Relaxed surfaces of CaIn10O16 (R3m)

Miller indices refer to the conventional cell with roughly a = 6.5 Å, c = 30.8 Å. A slab's termination, or an adsorbate's site, needn't be the most stable one. Unless it was free, the lattice is the bulk crystal's, which may come from another functional.

A (0001) slab (1 Ca, 10 In and 16 O atoms), relaxed in r2SCAN with the first 11 atoms held:
27
Lattice="6.5445 0 0 -3.2722 5.6677 0 0 0 23.7768" pbc="T T F"
O 3.272 1.889 10.395
O 0 2.045 10.561
O -1.501 4.645 10.561
O 1.501 4.645 10.561
In 0 0 11.155
In 0 3.778 11.942
Ca 3.272 1.889 12.661
O 0 0 13.256
O -1.429 2.953 13.29
O 1.429 2.953 13.29
O 0 5.429 13.29
In 0 0 7.803
O 1.696 0.979 8.126
O 4.848 0.979 8.126
O 3.272 3.709 8.126
O 0 3.778 8.289
In 3.272 0.012 9.209
In 1.647 2.828 9.209
In 4.898 2.828 9.209
In 0 1.926 14.608
In -1.604 4.705 14.608
In 1.604 4.705 14.608
O 1.573 0.908 15.631
O 4.971 0.908 15.631
O 3.272 3.851 15.631
O 0 3.778 15.655
In 3.272 1.889 15.975

A (11-20) slab (4 Ca, 40 In and 64 O atoms), relaxed in r2SCAN:
108
Lattice="10.9097 0 0 -3.9259 10.6338 0 0 0 28.1867" pbc="T T F"
O 4.282 4.104 7.511
O 2.046 1.753 7.565
O -0.77 4.58 7.74
O 7.719 2.095 7.81
In 5.989 3.181 7.82
In 0.905 3.351 7.815
O 4.716 7.035 8.993
O -1.164 9.97 9.039
Ca 0.391 0.061 9.062
In 3.344 1.265 9.127
In 3.654 5.255 9.107
In 8.926 3.338 9.168
O 1.62 4.83 9.213
In 7.372 0.597 9.307
O 5.382 1.774 9.348
O -0.186 2.25 9.31
O 7.012 4.423 9.268
In -0.392 6.004 9.266
O 5.143 10.05 9.289
O -2.235 7.119 9.376
In 6.719 6.499 9.498
O 0.425 7.352 10.615
In 4.395 8.579 10.606
O 2.622 9.82 10.619
O -1.02 4.544 10.672
In -1.294 8.705 10.672
O 2.395 2.01 10.822
O 7.969 2.074 10.787
In 0.808 3.382 10.936
O 4.554 4.668 10.857
In 6.043 3.201 11.006
O -3.047 9.976 11.123
O 6.077 7.341 11.284
In 1.42 6.684 12.337
O 3.44 7.342 12.299
O -0.362 9.965 12.318
In 1.613 10.557 12.282
In 1.873 0.761 12.469
In 8.991 1.276 12.467
O 0.013 2.073 12.545
O 6.8 4.528 12.54
O 1.49 4.641 12.463
Ca 8.884 5.41 12.486
O -2.016 7.635 12.461
O 5.099 9.803 12.489
O 5.457 1.947 12.553
In 5.059 5.855 12.563
In 7.032 8.709 12.612
O 6.003 7.35 14.036
In 4.076 8.564 14.045
In -1.02 8.744 14.045
O 2.488 9.949 14.022
O -2.843 9.971 13.957
O 2.493 1.993 14.115
In 6.039 3.247 14.142
In 0.943 3.427 14.142
O 0.53 7.31 14.072
O 7.966 2.033 14.151
O 4.451 4.632 14.165
O -0.88 4.655 14.23
In 7.022 0.538 15.624
In 8.995 3.392 15.575
O 3.494 7.264 15.634
O -1.95 7.39 15.641
O 4.837 9.845 15.647
Ca 10.847 0.093 15.701
O -0.053 2.319 15.726
O 7.062 4.486 15.698
In -0.09 6.078 15.717
In 7.029 6.593 15.72
O -0.473 9.958 15.723
In 3.383 1.367 15.85
O 5.403 2.025 15.887
O 1.601 4.648 15.869
In 3.576 5.241 15.905
O 8.039 2.024 16.902
O -1.085 4.659 17.064
In 4.08 8.518 17.181
In -1.155 8.699 17.251
O 2.591 9.985 17.33
O 0.432 7.327 17.364
O 6.006 7.391 17.4
In 0.669 3.388 17.515
O -2.983 9.861 17.515
O 2.388 2.035 17.572
In 6.358 3.262 17.581
O 4.585 4.503 17.568
In 8.682 1.182 18.689
O -0.272 1.802 18.81
O 3.419 7.091 18.838
In 1.571 0.687 18.921
O 7.106 4.733 18.897
In 5.409 5.914 18.88
O -2.149 7.566 18.877
O 5.049 9.739 18.919
In 6.963 8.655 19.019
O -0.343 10.147 18.974
O 0.799 4.653 19.147
Ca -1.572 5.378 19.124
In 1.381 6.582 19.06
In 1.691 10.572 19.079
O 6.679 1.718 19.194
O 5.756 7.412 20.376
In 4.026 8.498 20.367
In -1.058 8.668 20.372
O -2.733 9.897 20.446
O 0.083 7.07 20.621
O 2.319 9.421 20.676

A (10-11) slab (2 Ca, 20 In and 32 O atoms), relaxed in r2SCAN with the first 26 atoms held:
54
Lattice="6.5445 0 0 -3.2722 10.4074 0 0 0 24.8575" pbc="T T F"
O 1.843 0.471 10.196
O 4.701 0.471 10.196
O 0 5.678 10.317
O 3.272 5.772 10.306
In 0 3.592 10.702
In 3.272 1.909 11.026
In -1.675 6.911 11.073
In 1.675 6.911 11.073
Ca 0 0.046 11.357
O 0 8.359 11.584
O 1.657 3.056 11.774
O 4.887 3.056 11.774
O 3.272 8.225 11.768
O 3.272 0.974 13.107
O -1.642 6.285 13.084
O 1.642 6.285 13.084
O 0 1.05 13.336
In 0 9.315 13.488
In 1.647 2.42 13.794
In 4.897 2.42 13.794
In 3.272 7.413 13.793
In 0 5.731 14.15
O 3.272 3.564 14.525
O 0 3.711 14.522
O -1.771 8.916 14.602
O 1.771 8.916 14.602
O -1.877 5.994 7.469
O 1.877 5.994 7.469
O 3.272 0.116 7.675
O 3.272 10.133 7.752
In 3.272 7.917 8.069
In 1.572 1.177 8.237
In 4.972 1.177 8.237
In 0 6.444 8.234
In 3.272 4.785 8.458
O 0 2.54 8.753
O 3.272 2.734 8.755
O -1.445 7.961 9.137
O 1.445 7.961 9.137
In 0 9.412 9.663
In 0 0.03 15.27
O 1.438 1.469 15.762
O 5.107 1.469 15.762
O 3.272 6.654 15.938
O 0 6.724 15.993
In 3.272 4.582 16.366
In 0 3.026 16.617
In -1.559 8.085 16.593
In 1.559 8.085 16.593
Ca 3.272 1.467 17.066
O 3.272 9.186 17.065
O 0 9.296 17.258
O 1.79 3.631 17.405
O 4.755 3.631 17.405

A (10-14) slab (3 Ca, 30 In and 48 O atoms), relaxed in r2SCAN with the first 39 atoms held:
81
Lattice="6.5445 0 0 0 12.7221 0 0 0 28.8936" pbc="T T F"
O 3.272 4.725 12.025
O 0 7.61 12.041
O 0 4.645 12.076
O 0 10.994 12.085
In 1.625 12.595 12.069
In 4.919 12.595 12.069
O 0 1.221 12.225
O 3.272 1.353 12.159
In 1.675 6.084 12.216
In 4.87 6.084 12.216
O 3.272 7.57 12.265
O 3.272 11.163 12.257
In 0 2.938 13.336
In 0 9.304 13.333
O 1.843 12.633 14.249
O 4.701 12.633 14.249
O 1.642 6.402 14.297
O 4.903 6.402 14.297
In 3.272 1.567 14.365
In 3.272 7.728 14.441
In 3.272 11.059 14.386
O 1.657 2.926 14.534
O 4.887 2.926 14.534
O 1.771 9.433 14.509
O 4.773 9.433 14.509
Ca 0 0.038 15.478
In 0 6.371 15.498
O 3.272 1.639 16.644
In 1.647 3.239 16.629
In 4.897 3.239 16.629
O 3.272 8.012 16.636
O 0 8.091 16.585
O 3.272 10.977 16.6
O 0 4.719 16.718
O 0 1.808 16.817
O 3.272 4.588 16.785
In 1.597 9.451 16.775
In 4.947 9.451 16.775
O 0 10.937 16.824
O 3.272 10.296 7.41
O 0 10.347 7.534
In 1.639 8.902 7.647
In 4.905 8.902 7.647
O 0 7.578 7.747
O 3.272 7.445 7.849
In 3.272 11.657 8.924
In 3.272 5.644 9.107
O 1.886 3.707 9.42
O 4.659 3.707 9.42
In 0 10.975 9.605
O 1.484 9.371 9.757
O 5.061 9.371 9.757
In 0 4.47 9.876
In 0 7.78 9.917
O 1.632 12.341 9.895
O 4.913 12.341 9.895
O 1.454 6.219 10.06
O 5.09 6.219 10.06
In 3.272 3.015 10.834
Ca 3.272 9.297 11.058
In 3.272 12.72 17.832
In 3.272 6.293 17.997
O 1.441 3.244 18.795
O 5.103 3.244 18.795
In 0 1.716 18.943
In 0 5.005 18.902
O 1.625 9.664 18.9
O 4.919 9.664 18.9
O 1.53 12.711 18.95
O 5.015 12.711 18.95
In 0 11.064 19.077
O 1.782 5.926 19.338
O 4.762 5.926 19.338
Ca 3.272 3.757 19.981
In 3.272 10.081 19.966
O 0 1.581 21.071
O 0 11.574 21.134
In 1.658 0.259 21.154
In 4.886 0.259 21.154
O 3.272 1.586 21.187
O 3.272 11.505 21.368
